Relaxed structures: Fm-3m SrO(100) on P21 HfZrO4(001) [ferroelectric hafnia (100)]

2 cells of SrO(100) on 1 of HfZrO4(001), with [010] along [100]; the film is strained by −1.7% and −2.1% in the plane and +1.2% along its normal. The learned potential PET-MAD placed the film on the substrate, for up to three pairs of terminations. DFT then relaxed up to 6 Å on each side of the interface, with the rest of the substrate held and the rest of the film rigid, and the same atoms of each slab alone.

The interface (8 Hf, 46 O, 14 Sr and 8 Zr atoms), relaxed in r2SCAN+rVV10:
76
Lattice="5.0394 0 0 0 5.0603 0 0 0 51.84" pbc="T T F"
O 5.006 1.251 6.769
O 2.551 3.938 6.944
Zr 3.819 2.526 7.727
Zr 1.22 0.051 7.877
O 2.286 1.614 8.58
O 4.958 3.786 8.85
O 4.916 1.265 9.373
O 2.312 4.186 9.698
Hf 1.201 2.529 10.305
Hf 3.86 0.02 10.622
O 2.828 1.747 11.198
O 0.189 3.791 11.607
O 0.182 1.266 11.924
O 2.894 4.362 12.411
Zr 3.859 2.51 12.941
Zr 1.175 5.04 13.271
O 2.14 1.832 13.802
O 4.842 3.784 14.345
O 4.833 1.252 14.514
O 2.173 4.335 15.04
Hf 1.164 2.516 15.562
Hf 3.871 5.046 15.898
O 2.862 1.805 16.419
O 0.202 3.782 16.945
O 0.193 1.254 17.115
O 2.895 4.362 17.657
Zr 3.86 2.51 18.188
Zr 1.176 5.04 18.518
O 2.141 1.832 19.049
O 4.843 3.784 19.592
O 4.834 1.252 19.761
O 2.174 4.335 20.287
Hf 1.165 2.516 20.809
Hf 3.872 5.046 21.144
O 2.863 1.805 21.666
O 0.183 3.79 22.124
O 0.169 1.23 22.514
O 2.86 4.309 22.9
Zr 3.822 2.558 23.433
Zr 1.201 4.999 23.849
O 2.301 1.646 24.369
O 0.081 3.501 24.673
O 0.062 0.926 25.565
O 2.458 4.128 25.606
Hf 1.322 2.476 26.116
Hf 3.832 4.935 26.768
O 2.764 1.582 27.142
O 0.22 3.581 27.347
O 3.61 4.834 28.902
Sr 3.696 2.296 29.323
Sr 1.159 4.758 29.395
O 1.147 2.164 29.732
O 1.15 4.759 32.047
Sr 1.156 2.238 32.076
O 3.673 2.262 32.076
Sr 3.672 4.788 32.114
O 1.153 2.247 34.673
Sr 3.673 2.247 34.673
Sr 1.153 4.777 34.673
O 3.673 4.777 34.673
Sr 1.153 2.247 37.279
O 3.673 2.247 37.279
O 1.153 4.777 37.279
Sr 3.673 4.777 37.279
O 1.153 2.247 39.886
Sr 3.673 2.247 39.886
Sr 1.153 4.777 39.886
O 3.673 4.777 39.886
Sr 1.153 2.247 42.492
O 3.672 2.246 42.487
O 1.152 4.776 42.487
Sr 3.673 4.777 42.492
O 1.152 2.24 44.995
O 3.672 4.771 44.995
Sr 3.672 2.244 45.076
Sr 1.152 4.774 45.076

The strained slab of Fm-3m SrO(100) alone (14 O and 14 Sr atoms), relaxed in r2SCAN+rVV10:
28
Lattice="5.0394 0 0 0 5.0603 0 0 0 28.8" pbc="T T F"
Sr 3.683 2.256 6.623
Sr 1.164 4.786 6.623
O 1.164 2.255 6.688
O 3.684 4.785 6.688
Sr 1.164 2.257 9.199
O 3.684 2.257 9.172
O 1.164 4.787 9.172
Sr 3.684 4.787 9.199
O 1.165 2.258 11.793
Sr 3.684 2.258 11.793
Sr 1.165 4.788 11.793
O 3.684 4.788 11.793
Sr 1.165 2.258 14.4
O 3.684 2.258 14.4
O 1.165 4.788 14.4
Sr 3.684 4.788 14.4
O 1.165 2.258 17.006
Sr 3.684 2.258 17.006
Sr 1.165 4.788 17.006
O 3.684 4.788 17.006
Sr 1.164 2.258 19.613
O 3.683 2.257 19.607
O 1.163 4.787 19.607
Sr 3.684 4.788 19.613
O 1.163 2.252 22.115
O 3.683 4.782 22.115
Sr 3.683 2.255 22.196
Sr 1.164 4.785 22.196

The interface (8 Hf, 46 O, 14 Sr and 8 Zr atoms), relaxed in r2SCAN+rVV10:
76
Lattice="5.0394 0 0 0 5.0603 0 0 0 51.84" pbc="T T F"
O 0.007 1.216 6.748
O 2.485 3.902 6.938
Hf 1.207 2.496 7.678
Hf 3.809 0.032 7.86
O 2.71 1.572 8.544
O 0.101 3.769 8.786
O 0.096 1.246 9.332
O 2.776 4.206 9.673
Zr 3.832 2.51 10.288
Zr 1.189 0.005 10.58
O 2.172 1.769 11.169
O 4.861 3.786 11.603
O 4.843 1.26 11.907
O 2.172 4.335 12.386
Hf 1.163 2.516 12.908
Hf 3.87 5.046 13.243
O 2.861 1.805 13.765
O 0.201 3.782 14.291
O 0.192 1.254 14.46
O 2.894 4.362 15.003
Zr 3.859 2.51 15.534
Zr 1.175 5.04 15.864
O 2.14 1.832 16.394
O 4.842 3.784 16.937
O 4.833 1.252 17.107
O 2.173 4.335 17.633
Hf 1.164 2.516 18.154
Hf 3.871 5.046 18.49
O 2.862 1.805 19.012
O 0.202 3.782 19.537
O 0.193 1.254 19.707
O 2.895 4.362 20.25
Zr 3.86 2.51 20.78
Zr 1.176 5.04 21.111
O 2.141 1.832 21.641
O 4.864 3.785 22.11
O 4.862 1.222 22.526
O 2.21 4.287 22.865
Hf 1.206 2.574 23.39
Hf 3.836 4.998 23.843
O 2.694 1.628 24.323
O 4.99 3.509 24.671
O 4.923 0.909 25.52
O 2.596 4.151 25.539
Zr 3.673 2.457 26.093
Zr 1.166 4.889 26.713
O 2.164 1.611 27.092
O 4.737 3.596 27.347
O 1.436 4.784 28.872
Sr 1.335 2.242 29.311
Sr 3.872 4.7 29.406
O 3.882 2.101 29.724
O 1.359 2.204 32.084
Sr 3.877 2.179 32.075
Sr 1.361 4.729 32.129
O 3.884 4.699 32.059
Sr 1.361 2.188 34.679
O 3.88 2.188 34.679
O 1.361 4.718 34.679
Sr 3.88 4.718 34.679
O 1.361 2.188 37.286
Sr 3.88 2.188 37.286
Sr 1.361 4.718 37.286
O 3.88 4.718 37.286
Sr 1.361 2.188 39.892
O 3.88 2.188 39.892
O 1.361 4.718 39.892
Sr 3.88 4.718 39.892
O 1.359 2.187 42.493
Sr 3.88 2.188 42.498
Sr 1.36 4.718 42.498
O 3.879 4.717 42.493
O 3.879 2.181 45.001
O 1.359 4.711 45.001
Sr 1.36 2.185 45.082
Sr 3.879 4.715 45.082
